Relaxed structures from a DFT study of the reaction Ni(CO)4* → Ni(CO)3* + CO* on Ni/Si-terminated NiSi(111) precovered with 2.6 H per nm²

They can include metastable forms and reference structures, such as a clean host or a free molecule. Learned potentials proposed many of the starting structures, and made any amorphous part.

A slab (H3Ni42Si48), relaxed in rev-vdW-DF2 with the first 51 atoms held:
93
Lattice="12.2077 0 0 -3.6401 9.4845 0 0 0 25" pbc="T T F"
Si 10.925 0.632 6
Si 5.643 3.794 6
Si 0.36 6.955 6
Ni 10.224 2.833 6.214
Ni 4.942 5.995 6.214
Ni -0.341 9.156 6.214
Si 5.426 0.475 6.349
Si 0.144 3.637 6.349
Si 7.069 6.798 6.349
Si 1.746 1.488 6.425
Si 8.671 4.65 6.425
Si 3.389 7.811 6.425
Ni 3.874 2.291 6.56
Ni -1.409 5.453 6.56
Ni 5.516 8.614 6.56
Si 8.455 1.331 6.774
Si 3.172 4.492 6.774
Si -2.11 7.654 6.774
Ni 6.365 2.25 7.511
Ni 1.083 5.412 7.511
Ni 8.008 8.573 7.511
Ni -0.119 1.743 7.78
Ni 6.806 4.905 7.78
Ni 1.523 8.066 7.78
Si 9.998 2.662 8.517
Si 4.716 5.824 8.517
Si -0.567 8.985 8.517
Ni 2.372 1.702 8.731
Ni 9.297 4.863 8.731
Ni 4.015 8.025 8.731
Si 6.102 0.357 8.942
Si 4.499 2.505 8.866
Si 0.82 3.518 8.942
Si -0.783 5.667 8.866
Si 7.745 6.68 8.942
Si 6.142 8.828 8.866
Ni 8.229 1.16 9.077
Ni 2.947 4.321 9.077
Ni -2.336 7.483 9.077
Si 0.603 0.2 9.291
Si 7.528 3.361 9.291
Si 2.246 6.522 9.291
Ni 10.721 1.119 10.028
Ni 5.438 4.28 10.028
Ni 0.156 7.441 10.028
Ni 4.236 0.612 10.296
Ni -1.046 3.773 10.296
Ni 5.879 6.934 10.296
Si 2.147 1.531 11.033
Si 9.072 4.692 11.033
Si 3.789 7.854 11.033
Ni 6.703 0.568 11.268
Ni 1.421 3.729 11.268
Ni 8.346 6.891 11.267
Si 8.855 1.351 11.427
Si 3.572 4.512 11.427
Si -1.711 7.674 11.428
Si 5.162 2.384 11.465
Si -0.121 5.545 11.465
Si 6.804 8.707 11.465
Ni 0.382 0.01 11.584
Ni 7.307 3.171 11.584
Ni 2.025 6.333 11.584
Si -0.318 2.218 11.764
Si 6.607 5.379 11.764
Si 1.325 8.541 11.764
Ni 9.773 3.133 12.584
Ni 4.491 6.294 12.583
Ni -0.791 9.456 12.583
Ni 3.272 2.615 12.833
Ni -2.011 5.777 12.834
Ni 4.914 8.938 12.833
Si 6.516 0.252 13.668
Ni 5.74 2.49 13.674
Si 1.232 3.413 13.668
Ni 0.457 5.652 13.674
Si 8.156 6.574 13.667
Ni 7.382 8.813 13.673
Si 0.945 0.032 13.943
Ni -0.497 1.823 13.928
Si 7.869 3.193 13.943
Ni 6.427 4.985 13.927
Si 2.587 6.354 13.943
Ni 1.146 8.148 13.927
Si 9.515 1.191 14.004
Si 4.231 4.354 14.004
Si -1.05 7.516 14.005
Si 4.138 0.944 14.274
Si -1.145 4.107 14.272
Si 5.78 7.268 14.272
H 3.737 0.959 15.724
H -1.548 4.12 15.722
H 5.377 7.281 15.722
